Relaxed structures: R-3c Ga2O3(01-12) on P63mc ZnO(10-10)

2 cells of Ga2O3(01-12) on 3 of ZnO(10-10), with [01-1-1] along [0001]; the film is strained by −2.2% and −2.8% in the plane and +3.1% along its normal. The learned potential PET-MAD placed the film on the substrate, for up to three pairs of terminations. DFT then relaxed up to 6 Å on each side of the interface, with the rest of the substrate held and the rest of the film rigid, and the same atoms of each slab alone.

The strained slab of R-3c Ga2O3(01-12) alone (40 Ga and 60 O atoms), relaxed in r2SCAN+rVV10:
100
Lattice="0 5.2019 0 -9.6961 0 0 0 0 30.24" pbc="T T F"
O -6.093 2.482 6.542
O -1.245 2.482 6.542
O -5.074 5.083 6.542
O -0.227 5.084 6.542
Ga -6.646 0.74 6.958
Ga -1.798 0.74 6.958
Ga -9.37 3.341 6.958
Ga -4.522 3.34 6.958
O -8.286 1.889 7.583
O -3.438 1.889 7.583
O -7.73 4.49 7.583
O -2.882 4.49 7.582
Ga -9.181 0.421 8.419
Ga -4.333 0.421 8.42
Ga -6.835 3.022 8.419
Ga -1.988 3.022 8.419
O -6.05 1.167 8.83
O -1.202 1.167 8.83
O -5.118 3.767 8.83
O -0.27 3.767 8.83
O -8.482 0.282 10.218
O -3.634 0.282 10.218
O -7.534 2.883 10.218
O -2.686 2.883 10.218
Ga -6.79 1.047 10.579
Ga -1.942 1.047 10.579
Ga -9.226 3.648 10.579
Ga -4.378 3.648 10.579
O -5.323 2.202 11.39
O -0.475 2.202 11.39
O -5.845 4.802 11.391
O -0.997 4.802 11.391
Ga -9.231 0.753 12.187
Ga -4.383 0.753 12.187
Ga -6.785 3.353 12.188
Ga -1.937 3.353 12.188
O -7.532 1.517 12.519
O -2.684 1.517 12.519
O -8.484 4.117 12.518
O -3.636 4.117 12.518
O -5.105 0.61 13.971
O -0.257 0.61 13.971
O -6.064 3.209 13.973
O -1.216 3.209 13.973
Ga -6.806 1.369 14.302
Ga -1.958 1.369 14.302
Ga -9.211 3.973 14.301
Ga -4.363 3.973 14.301
O -8.27 2.521 15.114
O -3.422 2.521 15.114
O -7.747 5.121 15.116
O -2.898 5.121 15.116
Ga -9.209 1.069 15.931
Ga -4.361 1.069 15.931
Ga -6.807 3.671 15.93
Ga -1.959 3.671 15.93
O -6.06 1.833 16.26
O -1.212 1.833 16.26
O -5.108 4.434 16.261
O -0.26 4.434 16.261
O -8.488 0.924 17.716
O -3.64 0.924 17.716
O -7.529 3.527 17.714
O -2.681 3.527 17.714
Ga -6.787 1.689 18.044
Ga -1.939 1.689 18.044
Ga -9.23 4.287 18.044
Ga -4.382 4.287 18.044
O -5.846 0.236 18.857
O -0.998 0.236 18.857
O -5.322 2.837 18.858
O -0.474 2.837 18.858
Ga -9.229 1.389 19.664
Ga -4.38 1.389 19.664
Ga -6.788 3.992 19.666
Ga -1.94 3.992 19.666
O -7.536 2.156 20.02
O -2.688 2.156 20.02
O -8.481 4.757 20.021
O -3.633 4.757 20.021
O -5.12 1.262 21.418
O -0.272 1.262 21.418
O -6.045 3.863 21.418
O -1.197 3.863 21.418
Ga -6.84 2.014 21.821
Ga -1.992 2.014 21.821
Ga -9.175 4.615 21.822
Ga -4.327 4.615 21.822
O -7.724 0.543 22.658
O -2.876 0.543 22.658
O -8.288 3.145 22.661
O -3.44 3.145 22.661
Ga -9.374 1.703 23.285
Ga -4.526 1.703 23.285
Ga -6.637 4.304 23.286
Ga -1.789 4.304 23.286
O -6.098 2.561 23.715
O -1.25 2.561 23.715
O -5.064 5.162 23.718
O -0.216 5.162 23.718
